Relaxed surfaces of FeAl3O6 (R3)

Miller indices refer to the conventional cell with roughly a = 4.8 Å, c = 13.2 Å. A slab's termination, or an adsorbate's site, needn't be the most stable one. Unless it was free, the lattice is the bulk crystal's, which may come from another functional.

A (0001) slab (12 Al, 4 Fe and 24 O atoms), relaxed in r2SCAN with the first 20 atoms held:
40
Lattice="4.8418 0 0 -2.4209 4.1931 0 0 0 31.0552" pbc="T T F"
Al 0 2.795 11.456
O 0.739 1.326 12.331
O -1.643 2.89 12.331
O 0.903 4.171 12.331
Al 2.421 1.398 13.138
Al 0 0 13.568
O 1.622 0.194 14.473
O 3.862 1.308 14.473
O 1.778 2.691 14.473
Fe 0 2.795 15.214
Al 2.421 1.398 15.842
O 0.778 1.492 16.717
O -1.518 2.773 16.717
O 0.739 4.121 16.717
Al 0 0 17.524
Al 0 2.795 17.953
O -0.643 1.293 18.858
O 1.622 2.99 18.858
O -0.979 4.103 18.858
Fe 2.421 1.398 19.599
Al 0 0 7.77
O 3.153 0.035 7.917
O 0.875 1.445 7.917
O 3.235 2.713 7.917
Al 0 2.795 8.785
Al 2.421 1.398 9.033
O -0.801 1.566 10.05
O 1.465 2.717 10.05
O -0.664 4.103 10.05
Fe 0 0 10.888
Al 0 0 20.235
O 3.202 0.078 21.1
O 0.887 1.382 21.1
O 3.174 2.734 21.1
Al 0 2.795 22.078
Al 2.421 1.398 22.291
O -0.856 1.55 23.221
O 1.506 2.677 23.221
O -0.65 4.159 23.221
Fe 0 0 23.538

A (01-12) slab (18 Al, 6 Fe and 36 O atoms), relaxed in r2SCAN with the first 20 atoms held:
60
Lattice="4.8418 0 0 0 10.4019 0 0 0 23.4289" pbc="T T F"
O 3.16 0.934 10.606
O 4.199 3.473 10.606
O 3.16 6.135 10.606
O 4.199 8.674 10.606
Fe 2.421 4.154 10.916
Fe 2.421 9.355 10.916
Al 0 1.653 10.979
Al 0 6.854 10.979
O 0.903 0.209 11.743
O 0.903 5.41 11.743
O 1.441 2.73 11.772
O 1.441 7.931 11.772
Al 2.421 1.264 12.389
Al 0 3.933 12.432
Al 2.421 6.465 12.389
Al 0 9.134 12.432
O 4.043 2.132 12.711
O 4.043 7.332 12.711
O 3.199 4.722 12.823
O 3.199 9.923 12.823
O 1.731 0.426 7.065
O 0.776 3.103 7.13
O 1.731 5.627 7.065
O 0.776 8.304 7.13
Fe 0.163 1.307 7.402
Fe 0.163 6.508 7.402
Al 2.295 3.947 7.589
Al 2.295 9.148 7.589
O 3.308 2.483 8.132
O 3.843 4.997 8.136
O 3.308 7.684 8.132
O 3.843 10.198 8.136
Al 4.801 3.544 8.834
Al 4.801 8.745 8.834
Al 2.456 1.001 8.88
Al 2.456 6.202 8.88
O 1.587 4.392 9.223
O 1.587 9.593 9.223
O 0.781 1.756 9.294
O 0.781 6.957 9.294
O 1.77 1.249 14.088
O 0.74 3.917 14.089
O 1.77 6.45 14.088
O 0.74 9.118 14.089
Fe 4.799 1.891 14.516
Fe 4.799 7.092 14.516
Al 2.418 4.595 14.574
Al 2.418 9.796 14.574
O 3.824 0.467 15.421
O 3.327 3.145 15.377
O 3.824 5.668 15.421
O 3.327 8.346 15.377
Al 2.256 1.633 15.841
Al 0.113 4.2 15.821
Al 2.256 6.834 15.841
Al 0.113 9.401 15.821
O 1.559 5.169 16.212
O 1.559 10.37 16.212
O 0.798 2.567 16.265
O 0.798 7.768 16.265

A (2-1-13) slab (30 Al, 10 Fe and 60 O atoms), relaxed in r2SCAN with the first 30 atoms held:
100
Lattice="8.3862 0 0 -2.7954 10.0192 0 0 0 24.4337" pbc="T T F"
O 4.288 4.473 10.294
O 2.89 9.483 10.294
O 1.375 4.413 10.403
O -0.023 9.423 10.403
Fe 1.398 2.363 11.005
Fe 0 7.373 11.005
Al 4.193 2.913 11.309
Al 2.795 7.923 11.309
O 4.103 1.018 11.909
O 2.706 6.028 11.909
O 7.183 0.931 12.068
Al 6.989 4.386 12.122
O 5.785 5.94 12.068
Al 5.591 9.396 12.122
O 1.293 0.855 12.204
O -0.105 5.865 12.204
Al 1.398 4.762 12.329
Al 0 9.772 12.329
O 0.095 3.303 12.413
O 2.723 3.322 12.379
O -1.303 8.313 12.413
O 1.326 8.332 12.379
O 5.568 3.243 12.523
O 4.171 8.253 12.523
Fe 5.591 1.193 13.125
Fe 4.193 6.203 13.125
Al 0 1.743 13.428
Al -1.398 6.753 13.428
O 6.899 4.858 14.029
O 5.501 9.867 14.029
O 4.18 3.211 7.629
O 2.782 8.221 7.629
O 7.344 3.162 7.79
Al 4.08 4.899 7.788
O 5.947 8.172 7.79
Al 2.682 9.908 7.788
O 1.391 3.111 7.949
O -0.007 8.121 7.949
O 1.521 0.689 8.019
O 0.123 5.698 8.019
O 7.043 0.516 8.141
Al 0.099 1.759 8.064
O 5.646 5.526 8.141
Al -1.299 6.769 8.064
O 4.083 0.687 8.236
Al 2.817 2.057 8.186
O 2.686 5.697 8.236
Al 1.42 7.066 8.186
Fe 5.887 3.359 8.855
Al 0.221 4.165 8.919
Fe 4.489 8.369 8.855
Al -1.177 9.175 8.919
O -0.075 2.069 9.85
O -1.473 7.079 9.85
O 3.022 2.108 10
O 1.624 7.118 10
Al 4.174 0.565 10.107
O 5.535 1.973 10.095
Al 2.777 5.575 10.107
O 4.138 6.983 10.095
O 6.935 4.448 10.203
O 5.537 9.457 10.203
Al 7.023 0.843 10.263
Al 5.625 5.852 10.263
Al 2.748 3.278 14.212
O 1.57 4.784 14.221
Al 1.351 8.288 14.212
O 0.172 9.794 14.221
O 6.898 2.158 14.445
Al 5.592 3.595 14.397
O 4.079 4.703 14.362
O 5.501 7.168 14.445
Al 4.195 8.605 14.397
O 2.681 9.712 14.362
O 4.247 2.179 14.49
O 2.849 7.189 14.49
O 1.355 2.163 14.571
O -0.043 7.172 14.571
Al 3.995 0.689 15.528
Al 2.597 5.699 15.528
Fe -0.173 4.93 15.572
Fe -1.57 9.94 15.572
Al 7.008 2.077 16.278
O 5.782 3.486 16.264
O 2.655 3.729 16.302
Al 5.61 7.086 16.278
O 4.384 8.496 16.264
O 1.257 8.739 16.302
Al 1.352 2.347 16.389
Al -0.046 7.356 16.389
O 0.033 1.023 16.626
O 2.607 1.07 16.571
O -0.081 3.399 16.629
O -1.364 6.033 16.626
O 1.21 6.079 16.571
O -1.479 8.409 16.629
O 5.547 0.974 16.733
O 4.149 5.983 16.733
Fe 4.31 4.178 16.968
Fe 2.912 9.188 16.969

A (10-17) slab (36 Al, 12 Fe and 72 O atoms, net moment 0.3 μB), relaxed in r2SCAN with the first 52 atoms held:
120
Lattice="4.8418 0 0 0 21.4439 0 0 0 26.9294" pbc="T T F"
O 0.903 3.281 11.283
O 3.324 14.003 11.283
O 4.199 9.334 11.65
O 1.778 20.056 11.65
Al 2.421 6.142 11.681
Al 0 16.864 11.681
O 3.199 4.45 11.807
O 0.778 15.172 11.807
Al 0 7.593 11.861
Al 2.421 18.315 11.861
O 1.441 10.596 12.216
O 3.862 21.318 12.216
O 0.739 5.878 12.447
O 3.16 16.599 12.447
Fe 2.421 2.646 12.646
Al 0 4.178 12.645
Fe 0 13.368 12.646
Al 2.421 14.9 12.645
O 1.622 0.89 12.671
O 4.043 11.612 12.671
O 3.324 7.108 12.999
O 0.903 17.83 12.999
O 4.199 2.438 13.365
Al 0 9.968 13.396
O 1.778 13.16 13.365
Al 2.421 20.69 13.396
O 0.778 8.276 13.522
O 3.199 18.998 13.522
Al 0 0.697 13.576
Al 2.421 11.419 13.576
O 1.441 3.7 13.931
O 3.862 14.422 13.931
O 3.16 9.704 14.162
O 0.739 20.426 14.162
O 4.043 4.716 14.386
Fe 0 6.472 14.361
Al 2.421 8.004 14.36
O 1.622 15.438 14.386
Fe 2.421 17.194 14.361
Al 0 18.726 14.36
O 3.324 0.212 14.714
O 0.903 10.934 14.714
Al 0 3.072 15.112
O 1.778 6.264 15.08
Al 2.421 13.794 15.112
O 4.199 16.986 15.08
O 0.778 1.38 15.238
O 3.199 12.102 15.238
Al 2.421 4.523 15.292
Al 0 15.245 15.292
O 3.862 7.526 15.646
O 1.441 18.248 15.646
O 3.704 20.146 7.051
O 1.513 21.309 7.48
Al 4.708 21.105 8.111
Fe 2.312 1.357 8.204
O 4.146 1.401 8.16
Al 2.388 19.768 8.167
O 3.031 18.011 8.426
O 1.48 2.87 8.799
O 3.809 13.543 8.826
O 0.686 19.452 8.89
O 1.57 14.699 9.248
Fe 2.39 16.339 9.25
O 3.962 3.938 9.26
Al 4.584 18.011 9.36
Fe 4.809 5.501 9.626
O 3.285 20.792 9.564
Al 4.806 2.315 9.706
O 4.21 16.225 9.848
Al 2.494 13.062 9.881
O 1.737 5.437 9.98
Al 4.802 14.399 9.999
O 0.85 0.582 10.057
Al 2.38 3.729 10.139
O 3.131 11.201 10.113
O 1.408 17.447 10.498
O 3.911 6.778 10.559
O 0.786 12.652 10.608
O 3.18 1.984 10.678
Fe 0.025 20.375 10.848
Fe 2.441 9.533 10.946
Al 2.441 0.32 10.962
O 1.592 7.932 11.022
Al 4.678 11.171 11.036
O 4.034 18.528 11.001
Al 2.423 1.167 15.868
O 3.214 2.748 15.893
O 0.783 13.553 15.917
Fe 2.433 10.335 16.026
Al 4.839 11.858 16.079
Fe 0.274 20.863 16.145
O 1.606 8.59 16.158
O 3.978 19.321 16.184
O 3.358 14.792 16.338
O 0.877 4.022 16.394
Al 2.437 6.979 16.836
O 4.167 10.14 16.847
O 1.962 21.166 16.9
O 3.168 5.312 16.979
Al 0.034 17.714 16.97
O 0.756 15.946 17.078
Al 2.391 18.976 17.072
Al 0.014 5.26 17.183
Al 0.017 8.408 17.203
O 1.489 11.435 17.293
Al 2.482 15.745 17.539
O 0.806 6.708 17.637
O 4.019 12.503 17.749
O 3.236 17.339 17.654
Fe 0.366 14.003 17.958
O 0.961 18.787 18.028
O 3.293 7.96 18.165
Al 0.059 11.025 18.636
O 2.175 14.295 18.587
Al 2.436 12.384 18.67
O 0.781 9.31 18.768
Al 2.489 9.297 18.891
O 3.252 10.758 19.381
O 0.927 12.272 19.564

A (11-20) slab (30 Al, 10 Fe and 60 O atoms), relaxed in r2SCAN with the first 32 atoms held:
100
Lattice="8.3862 0 0 -2.7954 8.7717 0 0 0 25.7064" pbc="T T F"
O -0.072 1.153 11.21
O 5.686 1.153 11.249
O 0.095 5.539 11.249
O 2.723 5.539 11.21
O 2.773 1.153 11.374
O 5.568 5.539 11.374
O 4.103 3.295 11.912
O -1.487 7.681 11.912
O 7.183 3.295 12.093
O 1.592 7.681 12.093
O 1.293 3.295 12.248
O 4.089 7.681 12.248
Al 5.591 0.278 12.891
Al 0 1.96 12.891
Al 2.795 2.39 12.891
Fe 5.591 4.036 12.891
Al 0 4.664 12.891
Al 2.795 6.346 12.891
Al 5.591 6.776 12.891
Fe 0 8.421 12.891
O 4.121 1.153 13.63
O -1.47 5.539 13.63
O 1.492 1.153 13.67
O 4.288 5.539 13.67
O 6.966 1.153 13.795
O 1.375 5.539 13.795
O -0.09 3.295 14.333
O 2.706 7.681 14.333
O 2.99 3.295 14.514
O 5.785 7.681 14.514
O 5.486 3.295 14.669
O -0.105 7.681 14.669
O 4.075 3.187 7.075
O -1.516 7.573 7.075
O 7.209 3.358 7.322
O 1.618 7.744 7.322
O 1.245 3.279 7.466
O 4.04 7.665 7.466
Fe 5.494 3.869 7.924
Fe -0.096 8.255 7.924
Al -0.001 2.103 8.13
Al 2.777 2.55 8.079
Al 2.795 6.489 8.13
Al 5.573 6.936 8.079
Al 5.558 0.161 8.169
Al -0.033 4.547 8.169
O 1.499 1.133 8.709
O 4.106 1.162 8.744
O -1.485 5.548 8.744
O 4.294 5.519 8.709
O 6.957 1.175 8.881
O 1.366 5.56 8.881
O -0.088 3.297 9.607
O 2.708 7.683 9.607
O 2.986 3.32 9.715
O 5.781 7.706 9.715
O 5.468 3.287 9.821
O -0.123 7.672 9.821
Al 1.43 0.277 10.423
Al 4.188 1.957 10.44
Al 4.226 4.663 10.423
Al -1.403 6.343 10.44
Al 6.95 2.41 10.49
Fe 1.43 4.071 10.521
Al 1.36 6.796 10.49
Fe 4.225 8.457 10.521
Al 1.386 0.256 15.284
Al 4.206 1.963 15.282
Al 7 2.41 15.336
Al 4.182 4.642 15.284
Al -1.385 6.349 15.282
Al 1.409 6.795 15.336
Fe 1.385 4.021 15.355
Fe 4.18 8.407 15.355
O -0.076 1.135 16.009
O 5.696 1.172 16.033
O 2.719 5.521 16.009
O 0.105 5.558 16.033
O 2.771 1.129 16.127
O 5.566 5.515 16.127
O 4.092 3.269 16.811
O -1.499 7.655 16.811
O 7.229 3.311 17.035
O 1.638 7.697 17.035
O 1.276 3.303 17.203
O 4.071 7.688 17.203
Al 2.76 2.254 17.626
Al 5.556 6.64 17.626
Al 5.628 0.459 17.709
Al -0.051 1.781 17.729
Al 0.037 4.845 17.709
Al 2.745 6.167 17.729
Fe 5.588 4.114 17.787
Fe -0.003 8.5 17.787
O 1.514 1.147 18.411
O 4.054 1.096 18.383
O -1.536 5.482 18.383
O 4.31 5.533 18.411
O 6.935 1.201 18.578
O 1.345 5.587 18.578
